Crystal record: Ra4AsP3H4 (R3m)

Ra4AsP3H4 was modelled from RaAsH (R3m; itself a constructed crystal) by replacing 75% of the As by P in an ordered pattern.

How was it computed?
We optimised the atoms and lattice with plane-wave r2SCAN in our DFT code, keeping the symmetry. We then ran the hybrid HSE06 (VASP) on the result. For comparison we relaxed it with PBEsol (our DFT code).

Computing times, on virtual CPUs of a shared AMD EPYC server
Method | k-points | One run
r2SCAN (our DFT code) | 4×4×4 | 66 s on 1 CPU
PBEsol (our DFT code) | 4×4×4 | 48 s on 1 CPU
r2SCAN+D3(BJ) (our DFT code) | 4×4×4 | 37 s on 1 CPU
TM (VASP) | 4×4×4 | not given
HSE06 (VASP) | 2×2×2 | not given
DSH (VASP) | 2×2×2 | not given
One run is the wall time to compute the 12-atom cell from scratch, at fixed geometry with those k-points, plus any analysis of its bands, orbitals and charges, which differs between methods. One run of DSH (VASP) leaves out the run for its permittivity.

Spin-orbit coupling is left out of the properties listed below, though the crystal holds Ra. The formation energy's elemental references include orthorhombic P.

What does the calculation predict?
Property | Method and value
Band gap (eV) | r2SCAN gives 1.24, HSE06 gives 1.66, PBEsol gives 0.78
Formation energy (eV/atom) | r2SCAN gives −0.818, PBEsol gives −0.660
Volume per atom (Å³) | r2SCAN gives 27.64, PBEsol gives 26.19
Bulk modulus (GPa) | PBEsol gives 32
Harmonic-mean electron mass (m_e) | r2SCAN gives 0.477, PBEsol gives 0.476

In r2SCAN the gap is direct in this ordered cell; the valence edge is mainly P p and As p; the conduction edge is mainly Ra d. The hybrid DSH in the program VASP disagrees on the band gap, giving 2.10 eV.

What is known of its stability?
At 0 K, r2SCAN finds no imaginary vibration at the zone centre.

Where are the atoms?
The crystal is trigonal (R3m). Its primitive cell in fractional coordinates:
a, b, c = 6.948, 6.948, 6.948 Å; α, β, γ = 94.77°, 94.77°, 94.77°
H 0.6394 0.6406 0.6406
H 0.6469 0.1469 0.1469
H 0.1406 0.6406 0.1394
H 0.1406 0.1394 0.6406
P 0.5086 0.5093 0.5093
P 0.0093 0.5093 0.0086
P 0.0093 0.0086 0.5093
As 0.5068 0.0068 0.0068
Ra 0.0041 0.0051 0.0051
Ra 0.0047 0.5047 0.5047
Ra 0.5051 0.0051 0.5041
Ra 0.5051 0.5041 0.0051